Relaxed structures: R-3m CdCl2(0001) on I-42d MgSiAs2(110)

7 cells of CdCl2(0001) on 2 of MgSiAs2(110), with [10-10] along [1-11]; the film is strained by +1.9% and −2.2% in the plane and +0.5% along its normal. The learned potential PET-MAD placed the film on the substrate, for up to three pairs of terminations. DFT then relaxed up to 6 Å on each side of the interface, with the rest of the substrate held and the rest of the film rigid, and the same atoms of each slab alone.

The interface (44 As, 28 Cd, 56 Cl, 22 Mg and 22 Si atoms), relaxed in r2SCAN+rVV10:
172
Lattice="6.7728 0 0 -3.2633 13.1466 0 0 0 60.48" pbc="T T F"
As 2.392 0.627 7.775
As 0.76 7.2 7.775
As 5.247 4.167 8.208
As 3.615 10.74 8.208
Mg 2.841 3.062 8.56
Mg 1.21 9.635 8.56
Si -1.135 6.445 8.654
Si -2.767 13.018 8.654
As 5.782 0.911 10.103
As 4.151 7.484 10.103
Mg 3.322 0.008 10.192
Mg 1.69 6.581 10.192
Si -0.794 3.27 10.267
Si -2.426 9.843 10.267
As 1.436 4.006 10.501
As -0.196 10.579 10.501
As 4.841 3.976 12.228
As 3.209 10.549 12.228
Si 2.594 3.285 12.405
Mg 5.123 6.568 12.384
Si 0.962 9.859 12.405
Mg 3.491 13.141 12.384
As 2.433 0.935 12.515
As 0.802 7.508 12.515
As 1.613 4.227 14.319
As -0.019 10.8 14.319
Si 3.386 0 14.469
Mg -0.816 3.287 14.469
Si 1.755 6.573 14.469
Mg -2.447 9.86 14.469
As 5.63 0.703 14.619
As 3.998 7.276 14.619
As 2.243 0.703 16.405
As 0.611 7.276 16.405
Si 0 0 16.555
Mg 2.571 3.287 16.555
Si -1.632 6.573 16.555
Mg 0.939 9.86 16.555
As 4.999 4.227 16.706
As 3.367 10.8 16.706
As 5.815 0.94 18.491
As 4.183 7.513 18.491
Mg 3.386 0 18.642
Si -0.816 3.287 18.642
Mg 1.755 6.573 18.642
Si -2.447 9.86 18.642
As 1.427 3.99 18.792
As -0.204 10.563 18.792
As 4.814 3.99 20.577
As 3.182 10.563 20.577
Mg 0 0 20.728
Si 2.571 3.287 20.728
Mg -1.632 6.573 20.728
Si 0.939 9.86 20.728
As 2.429 0.94 20.878
As 0.797 7.513 20.878
As 1.613 4.227 22.664
As -0.019 10.8 22.664
Si 3.386 0 22.814
Mg -0.816 3.287 22.814
Si 1.755 6.573 22.814
Mg -2.447 9.86 22.814
As 5.63 0.703 22.964
As 3.998 7.276 22.964
As 2.247 0.692 24.761
As 0.609 7.275 24.755
Mg 2.571 3.3 24.9
Si 5.145 6.546 24.878
Mg 0.917 9.883 24.912
Si -3.257 13.12 24.875
As 5.017 4.202 25.048
As 3.367 10.775 25.051
As 5.824 0.924 26.791
As 4.173 7.488 26.793
Si -0.796 3.269 26.999
Mg 1.728 6.632 27.04
Si 4.31 9.829 27.005
Mg 3.381 0.08 27.058
As 1.445 4.025 27.185
As -0.232 10.617 27.195
Si 2.822 2.818 28.601
Si 1.149 9.382 28.576
Mg -1.444 6.392 28.835
Mg -3.005 12.927 28.77
As 4.941 3.75 29.046
As 3.259 10.306 29.052
As 0.909 7.347 29.437
As 2.571 0.792 29.476
Cl 4.494 7.105 32.162
Cl 1.042 5.142 32.276
Cl 4.363 3.29 32.443
Cl 1.119 9.125 32.374
Cl -2.252 10.934 32.402
Cl 0.952 1.469 32.498
Cl 1.171 12.753 32.471
Cd 2.211 7.103 33.563
Cd -1.211 5.223 33.703
Cd -1.144 9.003 33.737
Cd 2.142 3.358 33.884
Cd 2.272 10.887 33.933
Cd -1.099 12.748 33.883
Cd 5.527 1.475 33.963
Cl 3.319 5.32 35.148
Cl -0.02 7.093 35.09
Cl 3.403 8.892 35.153
Cl 3.269 1.482 35.34
Cl -0.101 3.423 35.288
Cl -0.013 10.838 35.297
Cl 3.428 12.73 35.358
Cl 5.475 1.499 38.196
Cl 2.106 3.377 38.196
Cl -1.263 5.255 38.196
Cl 2.141 7.133 38.196
Cl -1.228 9.011 38.196
Cl 2.176 10.89 38.196
Cl -1.192 12.768 38.196
Cd 3.224 1.498 39.641
Cd -0.145 3.376 39.641
Cd 3.259 5.254 39.641
Cd -0.11 7.132 39.641
Cd 3.294 9.01 39.641
Cd -0.074 10.889 39.641
Cd 3.33 12.767 39.641
Cl 0.974 1.497 41.086
Cl 4.378 3.375 41.086
Cl 1.009 5.253 41.086
Cl 4.413 7.132 41.086
Cl 1.044 9.01 41.086
Cl -2.325 10.888 41.086
Cl 1.079 12.766 41.086
Cl 3.217 1.499 44.016
Cl -0.152 3.377 44.016
Cl 3.252 5.255 44.016
Cl -0.116 7.133 44.016
Cl 3.288 9.011 44.016
Cl -0.081 10.89 44.016
Cl 3.323 12.768 44.016
Cd 0.967 1.498 45.461
Cd 4.37 3.376 45.461
Cd 1.002 5.254 45.461
Cd 4.406 7.132 45.461
Cd 1.037 9.01 45.461
Cd -2.332 10.889 45.461
Cd 1.072 12.767 45.461
Cl 5.489 1.497 46.906
Cl 2.12 3.375 46.906
Cl -1.248 5.253 46.906
Cl 2.155 7.132 46.906
Cl -1.213 9.01 46.906
Cl 2.191 10.888 46.906
Cl -1.178 12.766 46.906
Cl 0.903 1.514 49.868
Cl 4.307 3.392 49.868
Cl 0.938 5.27 49.868
Cl 4.342 7.148 49.868
Cl 0.973 9.026 49.868
Cl -2.396 10.904 49.868
Cl 1.008 12.782 49.868
Cd 5.426 1.512 51.308
Cd 2.057 3.39 51.308
Cd 5.461 5.268 51.308
Cd 2.092 7.146 51.308
Cd -1.277 9.024 51.308
Cd 2.127 10.903 51.308
Cd -1.242 12.781 51.308
Cl 3.173 1.511 52.756
Cl -0.195 3.389 52.756
Cl 3.209 5.267 52.756
Cl -0.16 7.145 52.756
Cl 3.244 9.023 52.756
Cl -0.125 10.901 52.756
Cl 3.279 12.779 52.756

The strained slab of R-3m CdCl2(0001) alone (28 Cd and 56 Cl atoms), relaxed in r2SCAN+rVV10:
84
Lattice="6.7728 0 0 -3.2633 13.1466 0 0 0 33.6" pbc="T T F"
Cl 1.028 1.484 6.598
Cl 4.429 3.361 6.6
Cl 1.06 5.236 6.6
Cl 4.464 7.114 6.597
Cl 1.096 8.991 6.596
Cl -2.271 10.869 6.601
Cl 1.134 12.752 6.603
Cd 5.551 1.483 8.043
Cd 2.181 3.36 8.048
Cd -1.189 5.237 8.047
Cd 2.214 7.115 8.042
Cd -1.151 8.99 8.046
Cd 2.25 10.868 8.044
Cd -1.119 12.749 8.046
Cl 3.304 1.48 9.485
Cl -0.067 3.359 9.488
Cl 3.335 5.238 9.486
Cl -0.033 7.111 9.486
Cl 3.374 8.988 9.483
Cl 0.001 10.867 9.485
Cl 3.403 12.748 9.483
Cl 5.488 1.497 12.444
Cl 2.119 3.375 12.444
Cl -1.249 5.253 12.444
Cl 2.155 7.131 12.444
Cl -1.214 9.009 12.444
Cl 2.19 10.887 12.444
Cl -1.179 12.765 12.444
Cd 3.237 1.496 13.889
Cd -0.131 3.374 13.889
Cd 3.273 5.252 13.889
Cd -0.096 7.13 13.889
Cd 3.308 9.008 13.889
Cd -0.061 10.886 13.889
Cd 3.343 12.764 13.889
Cl 0.987 1.495 15.334
Cl 4.391 3.373 15.334
Cl 1.022 5.251 15.334
Cl 4.426 7.129 15.334
Cl 1.058 9.007 15.334
Cl -2.311 10.885 15.334
Cl 1.093 12.763 15.334
Cl 3.231 1.497 18.264
Cl -0.138 3.375 18.264
Cl 3.266 5.253 18.264
Cl -0.103 7.131 18.264
Cl 3.301 9.009 18.264
Cl -0.068 10.887 18.264
Cl 3.336 12.765 18.264
Cd 0.98 1.496 19.709
Cd 4.384 3.374 19.709
Cd 1.015 5.252 19.709
Cd 4.419 7.13 19.709
Cd 1.05 9.008 19.709
Cd -2.319 10.886 19.709
Cd 1.085 12.764 19.709
Cl 5.503 1.495 21.154
Cl 2.134 3.373 21.154
Cl -1.235 5.251 21.154
Cl 2.169 7.129 21.154
Cl -1.2 9.007 21.154
Cl 2.204 10.885 21.154
Cl -1.165 12.763 21.154
Cl 0.916 1.511 24.116
Cl 4.32 3.389 24.116
Cl 0.951 5.268 24.116
Cl 4.355 7.146 24.116
Cl 0.986 9.024 24.116
Cl -2.382 10.902 24.116
Cl 1.021 12.78 24.116
Cd 5.439 1.51 25.556
Cd 2.07 3.388 25.556
Cd -1.298 5.266 25.556
Cd 2.106 7.144 25.556
Cd -1.263 9.022 25.556
Cd 2.141 10.9 25.556
Cd -1.228 12.778 25.556
Cl 3.187 1.508 27.004
Cl -0.182 3.386 27.004
Cl 3.222 5.264 27.004
Cl -0.147 7.142 27.004
Cl 3.257 9.021 27.004
Cl -0.112 10.899 27.004
Cl 3.292 12.777 27.004
